Relaxed point defects in SrBi6P4O20 (P-1)

Each is one defect in a periodic cell, named by the atoms that it adds and removes. Nearby atoms may have rearranged, and its site needn't be the most stable one. Unless it was free, the lattice is the bulk crystal's, which may come from another functional.

One O vacancy (Bi18O59P12Sr3, charge +2), loosely relaxed in r2SCAN:
92
Lattice="-3.5701 -3.878 -8.6553 -7.5216 -3.164 8.6174 -9.8454 7.0768 -0.0111" pbc="T T T"
O -12.187 1.479 -7.306
P -9.433 -1.866 -6.413
O -3.604 -2.926 -6.325
Bi -6.087 -2.898 -5.994
O -9.876 -0.473 -5.937
O -8.22 -2.335 -5.578
O -9.847 2.234 -5.553
O -5.763 0.194 -5.167
O -12.775 0.437 -5.067
Bi -8.649 0.77 -4.404
Bi -15.62 0.778 -4.268
Bi -11.753 2.523 -4.253
O -14.689 2.926 -3.599
Bi -4.564 -1.259 -3.366
O -10.571 1.007 -3.179
O -2.341 -1.625 -3.115
O -9.193 -1.363 -3.074
O -17.524 0.996 -3.132
Bi -11.48 -1.066 -2.892
O -10.445 3.69 -2.761
O -7.668 -3.346 -2.725
O -13.908 -1.017 -2.383
O -6.788 -0.987 -2.409
P -10.97 5.051 -2.261
P -8.013 -1.929 -2.247
O -10.018 -5.089 -2.094
P -11.376 -4.339 -2.123
O -12.845 2.227 -2.079
P -7.278 2.709 -2.091
P -14.263 2.853 -2.097
O -5.837 2.138 -2.03
O -11.251 -2.925 -1.513
O -4.442 -2.778 -1.524
O -8.227 1.71 -1.401
O -7.36 4.092 -1.415
O -15.197 1.9 -1.336
O -11.36 -0.309 -0.892
O -15.279 -2.389 -0.786
O -8.404 -1.939 -0.759
O -18.43 -0.292 -0.834
O -11.303 4.994 -0.767
Bi -17.567 1.812 -0.72
Bi -10.537 1.806 -0.746
Sr -13.956 0.06 -0.043
Sr -7.04 0.032 0.056
Bi -10.349 -1.74 0.628
O -9.651 -4.869 0.695
O -2.849 0.231 0.694
O -5.499 2.039 0.745
O -12.46 2.101 0.748
Bi -17.437 -1.692 0.794
O -16.515 0.381 0.798
O -9.543 0.36 0.851
Bi -13.07 5.07 0.918
O -13.738 -4.055 1.241
O -12.695 -1.737 1.298
O -5.679 -1.714 1.322
O -16.503 3.024 1.415
O -9.604 3.011 1.47
P -13.688 -2.679 1.983
O -15.068 -2.003 2.012
O -10.998 5.08 2.047
P -6.64 -2.652 2.075
O -8.063 -2.024 2.096
P -9.582 4.414 2.093
P -9.994 -5.052 2.177
P -12.821 1.987 2.236
O -13.998 1.012 2.365
O -7 0.999 2.425
O -10.478 -3.725 2.807
Bi -16.36 1.158 2.785
O -13.213 3.392 2.761
Bi -9.416 1.088 2.86
O -18.614 1.52 2.955
O -3.394 -1.038 3.13
O -11.655 1.441 3.075
O -10.378 -0.977 3.186
O -6.219 -2.8 3.563
Bi -9.172 -2.46 4.205
Bi -12.307 -0.803 4.355
Bi -5.339 -0.749 4.436
O -15.158 -0.321 5.024
O -8.193 -0.342 5.038
O -11.252 -2.415 5.485
O -10.999 0.466 5.738
O -12.701 2.366 5.686
Bi -14.992 2.781 5.858
O -17.397 2.96 6.165
P -11.45 1.808 6.375
O -8.841 -1.282 7.318
Bi -11.142 -0.932 7.949
Sr -7.557 -3.124 8.544

One O vacancy (Bi18O59P12Sr3, charge +1, atomic moments summing to 0.7 μB), loosely relaxed in r2SCAN:
92
Lattice="-3.5701 -3.878 -8.6553 -7.5216 -3.164 8.6174 -9.8454 7.0768 -0.0111" pbc="T T T"
O -12.161 1.482 -7.299
O -3.61 -2.885 -6.311
O -9.852 -0.479 -6.023
Bi -5.991 -2.795 -5.85
O -8.202 -2.324 -5.583
O -9.836 2.237 -5.545
O -5.756 0.298 -5.135
O -12.747 0.41 -5.075
Bi -8.661 0.75 -4.417
Bi -15.621 0.76 -4.281
Bi -11.74 2.504 -4.264
O -14.672 2.831 -3.612
O -7.678 2.793 -3.605
O -17.549 0.985 -3.173
O -10.56 0.995 -3.185
O -2.355 -1.56 -3.059
O -9.333 -1.499 -3.113
Bi -11.555 -1.052 -2.857
O -7.664 -3.355 -2.752
O -10.482 3.708 -2.764
Bi -4.589 -1.075 -2.747
O -13.959 -0.957 -2.385
O -7.003 -0.941 -2.402
P -8.135 -1.974 -2.26
P -10.971 5.077 -2.248
O -10.008 -5.022 -2.119
P -11.402 -4.343 -2.124
O -12.838 2.083 -2.111
O -5.846 2.061 -2.09
P -14.258 2.703 -2.114
P -7.273 2.666 -2.111
O -11.368 -2.934 -1.506
O -7.303 4.065 -1.459
O -4.435 -2.998 -1.425
O -15.217 1.718 -1.421
O -8.228 1.712 -1.374
O -18.395 -0.312 -0.88
O -11.394 -0.299 -0.877
O -15.366 -2.227 -0.756
O -8.51 -2.033 -0.774
Bi -17.561 1.789 -0.756
Bi -10.562 1.787 -0.759
O -11.283 5.008 -0.749
Bi -3.514 2.075 -0.605
Sr -13.965 0.033 -0.018
Sr -7.096 -0.025 0.054
O -9.598 -5.019 0.665
Bi -17.375 -1.708 0.746
Bi -10.37 -1.723 0.693
O -5.474 1.949 0.717
O -12.465 2.071 0.723
O -2.751 0.329 0.763
O -16.519 0.383 0.798
O -9.548 0.384 0.831
Bi -13.075 5.155 0.97
O -13.718 -4.034 1.306
O -12.698 -1.71 1.294
O -5.628 -1.725 1.286
O -16.518 3.029 1.395
O -9.589 3.023 1.444
P -13.681 -2.637 2.014
P -6.629 -2.638 2.033
O -15.072 -1.974 2.007
O -8.013 -1.949 1.998
P -9.558 4.416 2.088
O -10.968 5.088 2.063
P -9.973 -5.046 2.151
P -12.82 2.011 2.214
P -5.838 1.986 2.214
O -13.986 1.029 2.387
O -6.981 0.981 2.427
O -10.409 -3.647 2.621
O -13.233 3.427 2.694
Bi -9.402 1.115 2.831
Bi -16.377 1.154 2.781
O -18.625 1.554 2.996
O -3.357 -0.99 3.135
O -10.353 -0.941 3.092
O -11.634 1.528 3.064
O -6.224 -2.781 3.524
Bi -9.206 -2.458 4.19
Bi -12.268 -0.747 4.366
Bi -5.33 -0.729 4.407
O -8.255 -0.374 5.047
O -11.065 -2.211 5.419
O -12.726 2.373 5.637
O -11.009 0.517 5.815
Bi -14.984 2.768 5.818
O -17.379 2.966 6.173
P -11.493 1.859 6.403
O -8.798 -1.35 7.346
Sr -7.515 -3.162 8.578

One Sr vacancy (Bi18O60P12Sr2, charge -2), loosely relaxed in r2SCAN:
92
Lattice="-3.5701 -3.878 -8.6553 -7.5216 -3.164 8.6174 -9.8454 7.0768 -0.0111" pbc="T T T"
O -12.139 1.503 -7.216
P -9.402 -1.866 -6.443
O -3.585 -2.872 -6.188
Bi -5.891 -2.773 -5.859
O -9.898 -0.495 -5.94
O -8.192 -2.3 -5.597
O -9.836 2.241 -5.499
O -12.766 0.357 -5.068
Bi -15.65 0.732 -4.429
Bi -8.679 0.732 -4.427
Bi -11.757 2.465 -4.301
O -14.654 2.799 -3.619
O -7.699 2.82 -3.62
O -17.576 0.977 -3.208
O -10.592 0.951 -3.182
O -9.323 -1.516 -3.069
O -2.328 -1.51 -3.052
Bi -4.541 -1.12 -2.861
Bi -11.576 -1.118 -2.834
O -10.527 3.675 -2.779
O -7.637 -3.352 -2.736
O -13.97 -0.944 -2.431
O -6.969 -0.947 -2.43
P -8.101 -1.973 -2.245
P -10.953 5.069 -2.234
O -9.941 -4.968 -2.137
P -11.378 -4.388 -2.134
O -12.852 2.038 -2.103
O -5.89 2.041 -2.112
P -14.269 2.673 -2.12
P -7.301 2.671 -2.13
O -11.403 -2.995 -1.455
O -4.418 -2.997 -1.482
O -7.319 4.06 -1.464
O -15.234 1.739 -1.386
O -8.261 1.71 -1.407
O -18.284 -0.344 -0.907
O -11.403 -0.332 -0.87
O -4.364 -0.346 -0.895
O -15.458 -2.029 -0.778
Bi -10.613 1.782 -0.797
O -11.334 4.901 -0.77
O -8.445 -2.006 -0.75
Bi -3.48 1.743 -0.734
Bi -17.699 1.764 -0.738
Sr -14.011 0.002 -0.016
Sr -6.922 0.03 -0.038
O -9.603 -4.866 0.718
Bi -17.459 -1.71 0.677
Bi -10.329 -1.749 0.742
Bi -3.237 -1.733 0.687
O -12.492 2.035 0.695
O -5.479 2.062 0.723
O -16.572 0.377 0.843
O -9.53 0.365 0.815
O -2.653 0.377 0.852
O -5.704 -1.705 1.333
O -13.619 -4.027 1.411
O -12.676 -1.677 1.354
O -16.519 3.031 1.427
O -9.536 3.026 1.404
O -8.085 -2.006 2.048
P -13.637 -2.639 2.076
P -6.668 -2.64 2.067
O -15.046 -2.005 2.058
P -9.56 4.421 2.079
O -10.995 5.003 2.087
P -9.984 -5.035 2.183
P -12.837 2.006 2.19
O -13.969 0.98 2.377
O -6.968 0.979 2.377
O -10.409 -3.641 2.728
O -13.299 3.386 2.68
Bi -9.364 1.15 2.784
Bi -16.396 1.155 2.807
O -18.608 1.546 3.001
O -11.615 1.548 3.016
O -10.343 -0.92 3.127
O -3.361 -0.944 3.155
O -13.237 -2.787 3.566
O -6.285 -2.769 3.566
Bi -9.181 -2.43 4.253
Bi -12.253 -0.699 4.374
Bi -5.291 -0.701 4.375
O -8.17 -0.321 5.013
O -11.103 -2.208 5.446
O -12.745 2.332 5.542
Bi -15.046 2.807 5.804
O -11.037 0.528 5.886
O -17.351 2.904 6.137
P -11.535 1.899 6.389
O -8.798 -1.472 7.16

One Sr vacancy (Bi18O60P12Sr2, charge -1, atomic moments summing to 0.9 μB), loosely relaxed in r2SCAN:
92
Lattice="-3.5701 -3.878 -8.6553 -7.5216 -3.164 8.6174 -9.8454 7.0768 -0.0111" pbc="T T T"
O -12.136 1.518 -7.202
P -9.388 -1.867 -6.446
O -3.589 -2.875 -6.207
Bi -5.896 -2.79 -5.887
O -9.882 -0.495 -5.943
O -8.181 -2.306 -5.593
O -9.824 2.235 -5.5
O -12.775 0.351 -5.066
Bi -15.641 0.726 -4.43
Bi -8.67 0.722 -4.416
Bi -11.756 2.449 -4.307
O -14.659 2.8 -3.63
O -7.694 2.813 -3.622
O -10.587 0.947 -3.18
O -17.582 0.968 -3.209
O -9.325 -1.523 -3.072
O -2.322 -1.485 -3.049
Bi -4.551 -1.106 -2.863
Bi -11.577 -1.115 -2.83
O -10.52 3.688 -2.794
O -7.639 -3.36 -2.733
O -6.97 -0.952 -2.44
O -13.987 -0.945 -2.434
P -8.103 -1.978 -2.245
P -10.958 5.068 -2.234
O -9.945 -4.968 -2.13
P -11.381 -4.388 -2.134
O -12.854 2.044 -2.11
O -5.886 2.05 -2.103
P -14.271 2.678 -2.131
P -7.301 2.673 -2.131
O -11.412 -2.998 -1.452
O -4.414 -2.987 -1.5
O -7.322 4.071 -1.479
O -8.258 1.717 -1.402
O -15.237 1.751 -1.388
O -18.281 -0.331 -0.889
O -11.405 -0.334 -0.868
O -4.375 -0.345 -0.898
O -15.475 -2.025 -0.774
Bi -10.604 1.773 -0.78
O -11.336 4.896 -0.771
O -8.444 -2.007 -0.75
Bi -3.493 1.735 -0.748
Bi -17.684 1.778 -0.723
Sr -14.009 0.009 -0.018
Sr -6.928 0.024 -0.035
O -9.601 -4.862 0.719
Bi -17.444 -1.703 0.693
Bi -10.333 -1.738 0.729
Bi -3.252 -1.746 0.673
O -12.492 2.038 0.696
O -5.463 2.057 0.721
O -16.563 0.377 0.846
O -9.532 0.366 0.812
O -2.656 0.366 0.837
O -12.678 -1.684 1.349
O -5.7 -1.718 1.336
O -13.616 -4.037 1.426
O -16.522 3.019 1.447
O -9.525 3.03 1.399
O -15.051 -2.016 2.05
P -13.637 -2.64 2.077
P -6.666 -2.646 2.078
O -8.082 -2.012 2.056
P -9.556 4.421 2.078
O -10.992 5.003 2.077
P -9.978 -5.035 2.182
P -12.834 2.012 2.191
O -13.967 0.985 2.387
O -6.952 0.978 2.381
O -10.415 -3.655 2.74
O -13.298 3.394 2.678
Bi -16.384 1.139 2.81
Bi -9.363 1.145 2.774
O -18.613 1.519 2.996
O -11.613 1.556 3.019
O -10.349 -0.915 3.128
O -3.356 -0.935 3.155
O -13.244 -2.781 3.569
O -6.279 -2.769 3.577
Bi -9.182 -2.416 4.255
Bi -12.267 -0.689 4.362
Bi -5.298 -0.693 4.375
O -8.16 -0.316 5.011
O -11.114 -2.202 5.445
O -12.758 2.339 5.539
Bi -15.039 2.825 5.837
O -11.055 0.528 5.889
O -17.346 2.907 6.154
P -11.55 1.9 6.392
O -8.802 -1.485 7.145

One Bi vacancy (Bi17O60P12Sr3, charge -3), loosely relaxed in r2SCAN:
92
Lattice="-3.5701 -3.878 -8.6553 -7.5216 -3.164 8.6174 -9.8454 7.0768 -0.0111" pbc="T T T"
Sr -13.362 3.177 -8.613
O -12.133 1.409 -7.241
O -3.576 -2.901 -6.247
O -9.865 -0.5 -5.982
Bi -5.921 -2.745 -5.819
O -9.739 2.233 -5.654
O -8.178 -2.346 -5.646
O -12.837 0.083 -5.1
Bi -15.52 0.756 -4.421
Bi -8.754 0.821 -4.382
O -14.636 2.784 -3.57
O -9.332 -1.651 -3.15
O -17.506 0.987 -3.17
O -10.489 0.873 -3.058
O -2.31 -1.477 -3.028
Bi -11.592 -1.022 -2.946
O -7.573 -3.376 -2.753
Bi -4.515 -1.149 -2.839
O -10.495 3.719 -2.578
O -6.993 -0.952 -2.459
O -13.982 -0.922 -2.467
P -15.085 -1.973 -2.252
P -8.107 -2.002 -2.297
P -10.958 5.104 -2.192
O -9.976 -4.999 -2.135
P -11.4 -4.388 -2.148
O -5.878 2.057 -2.099
P -14.223 2.644 -2.089
P -7.284 2.706 -2.12
O -12.909 1.886 -1.948
O -11.426 -2.994 -1.514
O -14.161 4.065 -1.472
O -7.281 4.096 -1.472
O -8.255 1.762 -1.406
O -15.275 1.783 -1.346
Bi -10.714 1.874 -1.111
O -11.476 -0.371 -0.906
O -4.392 -0.36 -0.857
O -18.397 -0.281 -0.866
O -15.404 -2.004 -0.761
O -8.467 -2.037 -0.803
Bi -3.575 1.743 -0.774
Bi -17.54 1.8 -0.72
O -11.35 5.159 -0.697
Sr -7.024 0.016 -0.044
Sr -13.95 0.072 -0.041
Bi -10.413 -1.698 0.587
O -9.638 -4.984 0.71
O -5.479 2.034 0.693
O -12.577 2.138 0.736
Bi -3.334 -1.763 0.775
Bi -17.328 -1.706 0.838
O -9.508 0.29 0.765
O -16.551 0.429 0.825
O -2.549 0.354 0.86
O -12.691 -1.67 1.315
O -9.591 2.996 1.297
O -13.584 -4.048 1.399
O -5.706 -1.671 1.357
O -16.471 3.048 1.401
P -13.638 -2.642 2.039
O -15.048 -2.047 1.979
P -6.656 -2.649 2.076
O -8.077 -2.034 2.051
P -9.543 4.323 2.1
O -10.942 5.035 2.085
P -9.986 -5.014 2.21
P -12.885 2.038 2.222
P -5.825 1.995 2.188
O -14.004 0.999 2.422
O -6.965 0.98 2.364
O -10.519 -3.647 2.687
Bi -9.418 1.175 2.676
O -13.311 3.414 2.77
Bi -16.466 1.099 2.876
O -11.648 1.546 3.018
O -18.589 1.744 3.028
O -10.4 -0.935 3.129
O -3.321 -0.936 3.161
O -13.236 -2.762 3.531
O -6.262 -2.778 3.571
Bi -9.202 -2.441 4.152
Bi -12.264 -0.696 4.343
Bi -5.25 -0.729 4.406
O -8.249 -0.409 5.022
O -15.212 -0.316 5.005
O -11.115 -2.209 5.475
O -12.738 2.33 5.567
Bi -14.954 2.83 5.812
O -11.041 0.519 5.916
O -17.343 2.973 6.234
O -8.762 -1.475 7.27

One Bi vacancy (Bi17O60P12Sr3, charge -2, atomic moments summing to 0.9 μB), loosely relaxed in r2SCAN:
92
Lattice="-3.5701 -3.878 -8.6553 -7.5216 -3.164 8.6174 -9.8454 7.0768 -0.0111" pbc="T T T"
O -12.147 1.39 -7.287
O -3.568 -2.881 -6.251
O -9.857 -0.492 -5.993
Bi -5.921 -2.733 -5.81
O -9.752 2.246 -5.664
O -8.186 -2.354 -5.649
O -12.808 0.009 -5.171
Bi -15.521 0.754 -4.418
Bi -8.747 0.837 -4.416
O -14.595 2.756 -3.556
O -7.758 2.853 -3.594
O -9.346 -1.665 -3.157
O -17.497 0.996 -3.178
O -2.303 -1.524 -3.02
O -10.461 0.874 -3.01
Bi -11.582 -1.031 -2.941
O -7.568 -3.369 -2.758
Bi -4.509 -1.15 -2.824
O -13.972 -0.946 -2.481
O -7.008 -0.939 -2.478
O -10.551 3.657 -2.41
P -8.114 -1.997 -2.305
P -11.401 -4.374 -2.151
O -9.979 -4.99 -2.141
O -5.937 2.037 -2.098
P -14.199 2.631 -2.07
P -7.324 2.716 -2.109
P -10.982 5.095 -2.133
O -12.883 1.856 -1.925
O -11.423 -2.981 -1.503
O -14.124 4.049 -1.46
O -7.294 4.108 -1.472
O -8.297 1.788 -1.359
O -15.256 1.775 -1.333
Bi -10.694 1.793 -1.04
O -11.482 -0.373 -0.893
O -4.401 -0.357 -0.85
O -18.394 -0.274 -0.875
O -15.412 -1.995 -0.766
O -8.471 -2.027 -0.809
Bi -3.568 1.741 -0.745
Bi -17.528 1.809 -0.731
O -11.371 5.235 -0.654
Sr -6.999 0.023 -0.069
Sr -20.868 0.048 -0.001
Sr -13.966 0.041 -0.036
Bi -10.401 -1.731 0.6
O -9.625 -4.956 0.711
O -9.548 0.318 0.724
O -5.473 2.037 0.687
O -12.51 2.115 0.713
Bi -17.345 -1.696 0.811
Bi -3.354 -1.739 0.798
O -16.551 0.435 0.811
O -2.557 0.371 0.871
O -9.641 2.985 1.229
O -12.671 -1.688 1.309
O -13.595 -4.049 1.4
O -5.721 -1.65 1.368
O -16.48 3.065 1.391
P -13.626 -2.646 2.044
O -15.029 -2.027 1.992
O -8.095 -2.021 2.043
P -6.67 -2.635 2.075
P -9.558 4.31 2.054
O -10.943 5.031 2.088
P -9.975 -4.998 2.21
P -12.85 2.036 2.206
P -5.825 2 2.181
O -6.977 0.994 2.346
O -13.975 1.005 2.375
O -10.506 -3.624 2.68
Bi -9.413 1.172 2.669
O -13.291 3.413 2.733
Bi -16.462 1.12 2.845
O -11.629 1.551 3.021
O -18.579 1.759 3.033
O -10.387 -0.923 3.128
O -3.314 -0.932 3.167
O -13.224 -2.773 3.534
O -6.285 -2.771 3.571
Bi -9.191 -2.436 4.158
Bi -12.261 -0.709 4.351
Bi -5.25 -0.714 4.402
O -8.255 -0.374 5.022
O -11.115 -2.221 5.468
O -12.739 2.325 5.557
Bi -14.946 2.84 5.8
O -11.058 0.501 5.928
O -17.335 2.903 6.233
P -11.52 1.896 6.399
O -8.762 -1.465 7.261

One P vacancy (Bi18O60P11Sr3, charge -5), loosely relaxed in r2SCAN:
92
Lattice="-3.5701 -3.878 -8.6553 -7.5216 -3.164 8.6174 -9.8454 7.0768 -0.0111" pbc="T T T"
O -12.077 1.459 -7.354
P -9.422 -1.846 -6.429
O -3.464 -2.962 -6.237
O -9.907 -0.462 -5.954
Bi -5.841 -2.835 -5.746
O -8.194 -2.276 -5.622
O -9.705 2.252 -5.646
O -6.915 -4.692 -5.258
O -12.657 0.539 -5.058
Bi -8.611 0.784 -4.48
Bi -12.212 2.527 -4.025
O -14.39 3.011 -3.974
Bi -15.456 1.082 -3.913
O -7.729 2.819 -3.57
O -17.709 1.002 -3.204
O -10.301 1.001 -3.172
O -9.341 -1.578 -3.116
O -2.333 -1.6 -3.022
Bi -11.617 -0.796 -2.923
O -7.63 -3.354 -2.753
O -13.991 -1.008 -2.612
Bi -4.596 -1.583 -2.528
O -10.557 3.666 -2.517
O -6.998 -0.963 -2.386
P -8.147 -1.983 -2.26
O -12.557 1.333 -2.265
O -10.044 -4.904 -2.178
P -11.473 -4.328 -2.185
P -10.969 5.09 -2.152
O -5.893 2.056 -2.082
P -7.299 2.687 -2.081
O -15.556 1.302 -1.754
O -11.553 -2.952 -1.536
O -7.319 4.08 -1.449
O -8.223 1.732 -1.321
O -14.111 4.146 -1.018
O -11.271 -0.401 -0.853
O -18.371 -0.303 -0.924
Bi -10.645 1.74 -0.919
Bi -17.429 1.756 -0.922
O -15.378 -1.971 -0.81
O -8.496 -2.029 -0.767
O -4.453 -0.314 -0.745
Bi -3.542 1.693 -0.651
O -11.329 5.19 -0.673
Sr -13.967 0.246 -0.29
Sr -11.049 -6.998 -0.007
Sr -6.988 0.013 0.019
O -9.713 -4.865 0.695
Bi -3.428 -1.893 0.721
Bi -10.38 -1.772 0.677
O -12.466 2.092 0.664
O -5.527 2.073 0.727
Bi -17.262 -1.681 0.765
O -16.492 0.426 0.78
O -9.496 0.288 0.886
O -2.486 0.385 0.882
O -12.707 -1.596 1.2
O -13.565 -3.986 1.26
O -16.4 3.066 1.413
O -5.726 -1.625 1.494
O -9.511 3.033 1.554
P -13.633 -2.604 1.906
O -15.062 -2.026 1.888
O -10.868 5.15 2.026
P -6.683 -2.658 2.13
O -8.109 -2.083 2.055
P -9.515 4.474 2.085
P -9.959 -4.99 2.187
P -12.864 2.021 2.156
O -13.999 0.968 2.251
O -6.988 1.009 2.415
O -13.321 3.367 2.668
O -10.539 -3.684 2.762
Bi -16.344 1.132 2.771
Bi -9.454 1.078 2.836
O -11.672 1.461 2.974
O -18.532 1.743 2.969
O -10.415 -0.989 3.138
O -13.251 -2.737 3.404
O -6.329 -2.804 3.628
Bi -9.303 -2.501 4.281
Bi -5.336 -0.66 4.341
Bi -12.307 -0.816 4.404
O -8.342 -0.374 4.983
O -11.13 -2.26 5.48
O -12.785 2.255 5.539
Bi -14.954 2.811 5.753
O -11.075 0.464 5.903
O -17.356 2.925 6.21
P -11.535 1.857 6.346
O -8.795 -1.486 7.201

One P vacancy (Bi18O60P11Sr3, charge -4, atomic moments summing to 0.8 μB), loosely relaxed in r2SCAN:
92
Lattice="-3.5701 -3.878 -8.6553 -7.5216 -3.164 8.6174 -9.8454 7.0768 -0.0111" pbc="T T T"
O -12.116 1.467 -7.37
P -9.419 -1.867 -6.444
O -3.506 -2.943 -6.262
O -9.903 -0.475 -5.991
Bi -5.843 -2.796 -5.721
O -8.197 -2.294 -5.624
O -9.719 2.236 -5.649
O -12.704 0.537 -5.084
Bi -8.615 0.765 -4.482
Bi -12.181 2.531 -4.028
O -14.394 3.047 -3.943
Bi -15.389 1.103 -3.791
O -7.733 2.797 -3.57
O -17.644 1.026 -3.187
O -10.315 1.002 -3.183
O -9.348 -1.572 -3.136
O -2.355 -1.595 -3.001
Bi -11.631 -0.788 -2.933
O -7.61 -3.343 -2.808
Bi -4.617 -1.329 -2.685
O -14.011 -1.012 -2.589
O -10.607 3.651 -2.508
O -7.005 -0.938 -2.437
P -8.138 -1.979 -2.304
O -12.584 1.317 -2.293
O -10.043 -4.934 -2.187
P -11.464 -4.331 -2.192
O -5.874 2.068 -2.096
P -7.292 2.679 -2.082
P -10.995 5.083 -2.13
O -15.506 1.374 -1.665
O -11.52 -2.958 -1.535
O -7.324 4.079 -1.459
O -8.199 1.718 -1.31
O -4.54 -2.744 -1.046
O -11.285 -0.411 -0.861
O -18.365 -0.283 -0.915
Bi -10.616 1.72 -0.909
Bi -17.426 1.784 -0.882
O -15.396 -2.007 -0.807
O -8.473 -2.045 -0.805
O -4.482 -0.338 -0.794
Bi -3.582 1.683 -0.681
O -11.336 5.181 -0.651
Sr -13.962 0.171 -0.233
Sr -11.029 -6.968 -0.052
Sr -6.976 -0.053 0.031
Bi -10.377 -1.797 0.627
O -12.471 2.063 0.643
O -9.71 -4.846 0.701
O -5.517 2.028 0.711
Bi -17.276 -1.684 0.771
O -16.503 0.428 0.792
O -9.496 0.275 0.86
O -2.503 0.355 0.914
Bi -3.24 -1.825 1.053
O -12.685 -1.642 1.215
O -13.571 -4.023 1.287
O -16.392 3.062 1.437
O -9.559 3.037 1.516
O -5.672 -1.633 1.572
P -13.631 -2.631 1.923
O -15.049 -2.03 1.886
O -10.909 5.15 2.011
O -8.077 -2.073 2.072
P -12.847 2.016 2.14
P -9.541 4.468 2.061
P -9.973 -4.989 2.19
P -6.654 -2.664 2.162
O -14.003 0.997 2.276
O -6.988 0.993 2.405
O -13.257 3.391 2.639
O -10.534 -3.68 2.778
Bi -16.364 1.122 2.79
Bi -9.437 1.065 2.812
O -11.66 1.451 2.958
O -18.558 1.71 2.974
O -10.401 -0.981 3.149
O -3.323 -0.868 3.261
O -13.251 -2.755 3.424
O -6.329 -2.834 3.669
Bi -9.271 -2.479 4.261
Bi -5.318 -0.685 4.334
Bi -12.305 -0.781 4.37
O -8.322 -0.362 4.974
O -11.147 -2.267 5.466
O -12.787 2.242 5.534
Bi -14.946 2.82 5.767
O -11.072 0.449 5.898
O -17.364 2.895 6.214
P -11.548 1.836 6.351
O -8.808 -1.478 7.187

One interstitial O atom (Bi18O61P12Sr3, charge -2), loosely relaxed in r2SCAN:
94
Lattice="-3.5701 -3.878 -8.6553 -7.5216 -3.164 8.6174 -9.8454 7.0768 -0.0111" pbc="T T T"
O -12.184 1.41 -7.396
P -9.381 -1.9 -6.438
O -3.438 -2.753 -6.29
O -9.888 -0.529 -5.962
Bi -5.89 -2.744 -5.862
O -8.143 -2.304 -5.608
O -9.88 2.186 -5.541
O -5.799 0.325 -5.052
O -12.698 0.445 -5.098
Bi -8.669 0.724 -4.447
Bi -15.661 0.766 -4.414
Bi -11.771 2.436 -4.226
O -7.704 2.779 -3.601
O -14.645 2.884 -3.647
O -17.577 0.927 -3.28
O -10.573 0.963 -3.208
O -9.309 -1.523 -3.077
O -2.346 -1.466 -2.939
O -7.633 -3.366 -2.767
Bi -11.537 -1.105 -2.821
Bi -4.601 -1.12 -2.832
O -10.521 3.732 -2.729
O -13.952 -0.986 -2.429
O -6.963 -0.962 -2.413
P -8.096 -1.998 -2.246
P -10.948 5.099 -2.188
O -9.985 -5.032 -2.091
P -11.377 -4.347 -2.137
O -12.859 2.045 -2.148
O -5.861 2.041 -2.096
P -14.27 2.696 -2.149
P -7.28 2.657 -2.119
O -4.402 -3.002 -1.453
O -15.231 1.734 -1.46
O -7.292 4.06 -1.485
O -11.374 -2.969 -1.42
O -8.22 1.707 -1.363
O -18.367 -0.371 -0.959
O -11.404 -0.31 -0.882
O -15.429 -2.126 -0.792
O -8.44 -2.043 -0.759
O -4.416 -0.35 -0.844
Bi -3.614 1.749 -0.802
O -11.25 5.05 -0.685
Bi -10.523 1.705 -0.638
Bi -17.611 1.726 -0.55
Sr -13.901 0.025 -0.051
Sr -10.987 -6.971 -0.012
Sr -7.009 -0.012 0.014
O -9.772 -4.26 0.648
Bi -17.344 -1.708 0.628
O -16.261 0.258 0.651
O -12.446 2.026 0.728
O -5.479 2.004 0.72
Bi -10.344 -1.998 0.788
Bi -3.328 -1.729 0.758
O -9.478 0.39 0.846
O -2.502 0.354 0.815
O -16.465 3.046 1.316
O -13.64 -4.067 1.389
O -12.713 -1.723 1.369
O -5.698 -1.69 1.352
O -18.548 0.958 1.417
O -9.635 3 1.485
P -6.661 -2.664 2.046
O -15.101 -2.074 2.027
O -8.081 -2.039 2.029
P -9.785 -4.899 2.111
P -13.683 -2.684 2.068
P -9.568 4.417 2.068
O -10.957 5.106 2.087
P -12.815 1.996 2.223
O -6.916 0.926 2.423
O -13.962 1.01 2.408
Bi -16.594 1.105 2.649
O -10.566 -3.525 2.732
O -13.235 3.411 2.679
Bi -9.365 1.065 2.845
O -3.381 -0.929 3.123
O -11.606 1.534 3.066
O -10.352 -0.917 3.163
O -8.678 -4.756 3.263
O -6.275 -2.831 3.531
Bi -9.206 -2.602 4.203
Bi -12.264 -0.724 4.314
Bi -5.306 -0.716 4.399
O -8.138 -0.232 5.04
O -11.162 -2.232 5.479
O -12.726 2.357 5.556
Bi -14.981 2.769 5.709
O -11.051 0.498 5.84
O -17.338 2.962 6.228
P -11.517 1.866 6.377
O -8.795 -1.423 7.215
